Relaxed crystal structures

Ti2AuZnSb3 (P42/mmc), relaxed in r2SCAN+rVV10:
{"group": "P4_2/mmc", "cell": {"a": 3.829, "c": 19.633}, "sites": [["Ti", "4i", 0, 0.5, 0.1391], ["Au", "2a", 0, 0, 0], ["Zn", "2f", 0.5, 0.5, 0.25], ["Sb", "2e", 0, 0, 0.25], ["Sb", "4i", 0, 0.5, 0.4014]]}

Ti2AuZnSb3 (P63mc), relaxed in r2SCAN+rVV10:
{"group": "P6_3mc", "cell": {"a": 4.15, "c": 20.501}, "sites": [["Ti", "2a", 0, 0, 0.1722], ["Ti", "2a", 0, 0, 0.3161], ["Sb", "2b", "1/3", "2/3", 0.2442], ["Sb", "2b", "1/3", "2/3", 0.5978], ["Sb", "2b", "1/3", "2/3", 0.893], ["Zn", "2b", "1/3", "2/3", 0.4606], ["Au", "2b", "1/3", "2/3", 0.0272]]}

Ti2AuZnSb3 (P4/mbm), relaxed in r2SCAN+rVV10:
{"group": "P4/mbm", "cell": {"a": 6.601, "c": 12.723}, "sites": [["Ti", "4e", 0, 0, 0.1504], ["Ti", "4e", 0, 0, 0.3846], ["Sb", "8k", 0.161, 0.661, 0.2712], ["Sb", "4h", 0.3479, 0.8479, 0.5], ["Zn", "4f", 0, 0.5, 0.0972], ["Au", "4g", 0.2538, 0.7538, 0]]}

Ti2AuZnSb3 (P3m1), relaxed in r2SCAN+rVV10:
{"group": "P3m1", "cell": {"a": 4.179, "c": 109.945}, "sites": [["Ti", "1a", 0, 0, 0], ["Ti", "1a", 0, 0, 0.028], ["Ti", "1a", 0, 0, 0.0549], ["Ti", "1a", 0, 0, 0.0822], ["Ti", "1a", 0, 0, 0.1093], ["Ti", "1a", 0, 0, 0.1365], ["Ti", "1a", 0, 0, 0.1636], ["Ti", "1a", 0, 0, 0.1908], ["Ti", "1a", 0, 0, 0.2179], ["Ti", "1a", 0, 0, 0.2451], ["Ti", "1a", 0, 0, 0.2723], ["Ti", "1a", 0, 0, 0.2994], ["Ti", "1a", 0, 0, 0.3266], ["Ti", "1a", 0, 0, 0.3538], ["Ti", "1a", 0, 0, 0.3809], ["Ti", "1a", 0, 0, 0.4081], ["Ti", "1a", 0, 0, 0.4352], ["Ti", "1a", 0, 0, 0.4625], ["Ti", "1a", 0, 0, 0.4895], ["Ti", "1a", 0, 0, 0.5169], ["Ti", "1a", 0, 0, 0.5438], ["Ti", "1a", 0, 0, 0.5717], ["Sb", "1b", "1/3", "2/3", 0.0142], ["Sb", "1c", "2/3", "1/3", 0.0414], ["Sb", "1b", "1/3", "2/3", 0.0685], ["Sb", "1c", "2/3", "1/3", 0.0957], ["Sb", "1b", "1/3", "2/3", 0.1229], ["Sb", "1c", "2/3", "1/3", 0.15], ["Sb", "1b", "1/3", "2/3", 0.1772], ["Sb", "1c", "2/3", "1/3", 0.2044], ["Sb", "1b", "1/3", "2/3", 0.2315], ["Sb", "1c", "2/3", "1/3", 0.2587], ["Sb", "1b", "1/3", "2/3", 0.2859], ["Sb", "1c", "2/3", "1/3", 0.313], ["Sb", "1b", "1/3", "2/3", 0.3402], ["Sb", "1c", "2/3", "1/3", 0.3673], ["Sb", "1b", "1/3", "2/3", 0.3945], ["Sb", "1c", "2/3", "1/3", 0.4217], ["Sb", "1b", "1/3", "2/3", 0.4488], ["Sb", "1c", "2/3", "1/3", 0.476], ["Sb", "1b", "1/3", "2/3", 0.5032], ["Sb", "1c", "2/3", "1/3", 0.5303], ["Sb", "1b", "1/3", "2/3", 0.5575], ["Sb", "1c", "2/3", "1/3", 0.5843], ["Sb", "1a", 0, 0, 0.6088], ["Sb", "1b", "1/3", "2/3", 0.6234], ["Sb", "1c", "2/3", "1/3", 0.645], ["Sb", "1a", 0, 0, 0.6594], ["Sb", "1b", "1/3", "2/3", 0.6813], ["Sb", "1c", "2/3", "1/3", 0.6957], ["Sb", "1a", 0, 0, 0.7176], ["Sb", "1b", "1/3", "2/3", 0.7319], ["Sb", "1c", "2/3", "1/3", 0.7536], ["Sb", "1a", 0, 0, 0.7681], ["Sb", "1b", "1/3", "2/3", 0.7894], ["Zn", "1c", "2/3", "1/3", 0.8001], ["Au", "1a", 0, 0, 0.8102], ["Zn", "1b", "1/3", "2/3", 0.8191], ["Au", "1c", "2/3", "1/3", 0.8278], ["Zn", "1a", 0, 0, 0.8372], ["Au", "1b", "1/3", "2/3", 0.8458], ["Zn", "1c", "2/3", "1/3", 0.8549], ["Au", "1a", 0, 0, 0.8641], ["Zn", "1b", "1/3", "2/3", 0.8729], ["Au", "1c", "2/3", "1/3", 0.8819], ["Zn", "1a", 0, 0, 0.8909], ["Au", "1b", "1/3", "2/3", 0.8998], ["Zn", "1c", "2/3", "1/3", 0.9088], ["Au", "1a", 0, 0, 0.9178], ["Zn", "1b", "1/3", "2/3", 0.9269], ["Au", "1c", "2/3", "1/3", 0.9356], ["Zn", "1a", 0, 0, 0.9451], ["Au", "1b", "1/3", "2/3", 0.954], ["Zn", "1c", "2/3", "1/3", 0.9628], ["Au", "1a", 0, 0, 0.9723], ["Zn", "1b", "1/3", "2/3", 0.9815], ["Au", "1c", "2/3", "1/3", 0.9895]]}

Ti2AuZnSb3 (Cm), relaxed in r2SCAN+rVV10:
{"group": "Cm", "cell": {"a": 9.525, "b": 9.379, "c": 12.797, "beta": 100.55}, "sites": [["Ti", "4b", 0, 0.2489, 0], ["Ti", "4b", 0.0567, 0.2498, 0.2277], ["Ti", "4b", 0.1075, 0.2528, 0.4493], ["Ti", "4b", 0.4394, 0.2488, 0.7768], ["Au", "2a", 0.485, 0, 0.6657], ["Au", "2a", 0.9802, 0, 0.6689], ["Au", "4b", 0.1599, 0.246, 0.6607], ["Zn", "2a", 0.2093, 0, 0.5709], ["Zn", "2a", 0.7151, 0, 0.5772], ["Zn", "4b", 0.3831, 0.2434, 0.5612], ["Sb", "2a", 0.1273, 0, 0.1152], ["Sb", "2a", 0.4293, 0, 0.1152], ["Sb", "2a", 0.5692, 0, 0.887], ["Sb", "2a", 0.6858, 0, 0.3503], ["Sb", "2a", 0.8725, 0, 0.8824], ["Sb", "2a", 0.9913, 0, 0.3533], ["Sb", "4b", 0.2172, 0.1539, 0.8787], ["Sb", "4b", 0.2782, 0.348, 0.1148], ["Sb", "4b", 0.3347, 0.154, 0.3516]]}

Ti2AuZnSb3 (Cm), relaxed in r2SCAN+rVV10:
{"group": "Cm", "cell": {"a": 9.644, "b": 9.267, "c": 12.85, "beta": 100.85}, "sites": [["Ti", "4b", 0, 0.2498, 0], ["Ti", "4b", 0.0572, 0.25, 0.2277], ["Ti", "4b", 0.1133, 0.248, 0.452], ["Ti", "4b", 0.4439, 0.2507, 0.776], ["Zn", "2a", 0.5402, 0, 0.6631], ["Zn", "2a", 0.0173, 0, 0.571], ["Au", "4b", 0.1666, 0.2429, 0.6685], ["Zn", "2a", 0.2784, 0, 0.6102], ["Zn", "2a", 0.7583, 0, 0.5827], ["Au", "4b", 0.3908, 0.2433, 0.5593], ["Sb", "2a", 0.1274, 0, 0.1126], ["Sb", "2a", 0.4292, 0, 0.1146], ["Sb", "2a", 0.5702, 0, 0.8837], ["Sb", "2a", 0.6836, 0, 0.3487], ["Sb", "2a", 0.8736, 0, 0.8767], ["Sb", "2a", 0.9877, 0, 0.3437], ["Sb", "4b", 0.2203, 0.1536, 0.8804], ["Sb", "4b", 0.2783, 0.3472, 0.1138], ["Sb", "4b", 0.3374, 0.1533, 0.347]]}

TiAuZnSb (Cm), relaxed in r2SCAN+rVV10:
{"group": "Cm", "cell": {"a": 9.915, "b": 9.105, "c": 7.171, "beta": 110.23}, "sites": [["Sb", "2a", 0.597, 0, 0.003], ["Sb", "2a", 0.9053, 0, 0.9822], ["Sb", "4b", 0.2513, 0.1549, -0.005], ["Ti", "4b", 0.0522, 0.249, 0.198], ["Ti", "4b", 0.4508, 0.2489, 0.7931], ["Au", "4b", 0.3518, 0.2454, 0.3926], ["Au", "4b", 0.1514, 0.2453, 0.5987], ["Zn", "2a", 0.5175, 0, 0.5761], ["Zn", "2a", 0.9829, 0, 0.4079], ["Zn", "2a", 0.2502, 0, 0.4929], ["Zn", "2a", 0.7367, 0, 0.4612]]}

Ti2AuZnSb3 (Aem2), relaxed in r2SCAN+rVV10:
{"group": "Aem2", "cell": {"a": 25.397, "b": 9.258, "c": 9.544}, "sites": [["Ti", "4a", 0, 0, 0], ["Ti", "4b", 0.5, 0, 0.2494], ["Ti", "8d", 0.1142, 0.0001, 0], ["Ti", "8d", 0.2278, 0.0002, 0.4997], ["Ti", "8d", 0.3385, 0.0029, 0.9993], ["Au", "8d", 0.3922, 0.0021, 0.7489], ["Au", "8d", 0.446, 0.0071, 0.9991], ["Zn", "4c", 0.4029, 0.25, 0.1079], ["Zn", "4c", 0.404, 0.25, 0.4079], ["Zn", "4c", 0.4421, 0.25, 0.832], ["Zn", "4c", 0.4869, 0.25, 0.5844], ["Sb", "4c", 0.0567, 0.25, 0.0992], ["Sb", "4c", 0.0569, 0.25, 0.4007], ["Sb", "4c", 0.1712, 0.25, 0.5986], ["Sb", "4c", 0.1713, 0.25, 0.9011], ["Sb", "4c", 0.2872, 0.25, 0.0981], ["Sb", "4c", 0.289, 0.25, 0.4036], ["Sb", "8d", 0.0571, 0.0968, 0.7499], ["Sb", "8d", 0.1712, 0.0969, 0.2498], ["Sb", "8d", 0.2876, 0.0972, 0.7491]]}

Ti2AuZnSb3 (C2), relaxed in r2SCAN+rVV10:
{"group": "C2", "cell": {"a": 50.288, "b": 6.683, "c": 6.695, "beta": 90.45}, "sites": [["Ti", "2a", 0, 0, 0], ["Ti", "2b", 0, 0.4995, 0.5], ["Ti", "4c", 0.0574, -0.0006, 0.0027], ["Ti", "4c", 0.0574, 0.5003, 0.5031], ["Ti", "4c", 0.1145, 0.0006, 0.0051], ["Ti", "4c", 0.1144, 0.5001, 0.5054], ["Ti", "4c", 0.1702, 0.9976, 0.0062], ["Ti", "4c", 0.1702, 0.5012, 0.5107], ["Ti", "4c", 0.2501, 0.2335, 0.7528], ["Sb", "4c", 0.0287, 0.1516, 0.6535], ["Sb", "4c", 0.0286, 0.8479, 0.3496], ["Sb", "4c", 0.0287, 0.348, 0.1532], ["Sb", "4c", 0.0286, 0.6517, 0.8495], ["Sb", "4c", 0.0859, 0.3482, 0.8528], ["Sb", "4c", 0.0859, 0.6513, 0.156], ["Sb", "4c", 0.0859, 0.1519, 0.3521], ["Sb", "4c", 0.0862, 0.8472, 0.6569], ["Sb", "4c", 0.144, 0.1521, 0.6578], ["Sb", "4c", 0.1439, 0.8488, 0.3547], ["Sb", "4c", 0.145, 0.3482, 0.1593], ["Sb", "4c", 0.1458, 0.6542, 0.8529], ["Au", "4c", 0.1968, 0.2386, 0.752], ["Au", "4c", 0.1966, 0.7632, 0.2718], ["Au", "4c", 0.2255, 0.9829, 0.9978], ["Au", "4c", 0.2252, 0.4851, 0.4983], ["Zn", "4c", 0.227, 0.1214, 0.3624], ["Zn", "4c", 0.2243, 0.5907, 0.8926], ["Zn", "4c", 0.2226, 0.8631, 0.627], ["Zn", "4c", 0.201, 0.3627, 0.1463]]}

Ti2AuZnSb3 (P21/m), relaxed in r2SCAN+rVV10:
{"group": "P2_1/m", "cell": {"a": 9.64, "b": 9.267, "c": 12.857, "beta": 100.83}, "sites": [["Ti", "4f", 0.9712, 0.5, 0.3862], ["Ti", "4f", 0.4717, 0.5003, 0.3861], ["Ti", "4f", 0.0849, 0.501, 0.8379], ["Ti", "4f", 0.5845, 0.5026, 0.8379], ["Au", "4f", 0.1375, 0.4922, 0.0548], ["Au", "4f", 0.6385, 0.5057, 0.0543], ["Zn", "2e", 0.5151, 0.25, 0.0519], ["Zn", "2e", 0.9906, 0.25, 0.9601], ["Zn", "2e", 0.2537, 0.25, 0.005], ["Zn", "2e", 0.7283, 0.25, 0.9647], ["Sb", "2e", 0.0987, 0.25, 0.4992], ["Sb", "2e", 0.4003, 0.25, 0.5009], ["Sb", "2e", 0.5435, 0.25, 0.2727], ["Sb", "2e", 0.6557, 0.25, 0.7346], ["Sb", "2e", 0.8458, 0.25, 0.2634], ["Sb", "2e", 0.9611, 0.25, 0.7324], ["Sb", "4f", 0.1915, 0.4034, 0.2674], ["Sb", "4f", 0.2499, 0.5971, 0.4995], ["Sb", "4f", 0.3087, 0.4035, 0.7342]]}

Ti2AuZnSb3 (Cm), relaxed in r2SCAN:
{"group": "Cm", "cell": {"a": 9.676, "b": 9.304, "c": 12.926, "beta": 100.83}, "sites": [["Ti", "4b", 0, 0.2498, 0], ["Ti", "4b", 0.0572, 0.2501, 0.2279], ["Ti", "4b", 0.1132, 0.2478, 0.4517], ["Ti", "4b", 0.4439, 0.2504, 0.7765], ["Zn", "2a", 0.5416, 0, 0.6647], ["Zn", "2a", 0.0173, 0, 0.5694], ["Au", "4b", 0.1664, 0.2427, 0.6681], ["Zn", "2a", 0.2793, 0, 0.6111], ["Zn", "2a", 0.7575, 0, 0.5811], ["Au", "4b", 0.3908, 0.2436, 0.5598], ["Sb", "2a", 0.1276, 0, 0.1127], ["Sb", "2a", 0.429, 0, 0.1147], ["Sb", "2a", 0.5705, 0, 0.8842], ["Sb", "2a", 0.6836, 0, 0.3486], ["Sb", "2a", 0.8737, 0, 0.8768], ["Sb", "2a", 0.9876, 0, 0.3433], ["Sb", "4b", 0.2201, 0.1535, 0.8798], ["Sb", "4b", 0.2782, 0.3472, 0.1138], ["Sb", "4b", 0.3377, 0.1532, 0.3479]]}
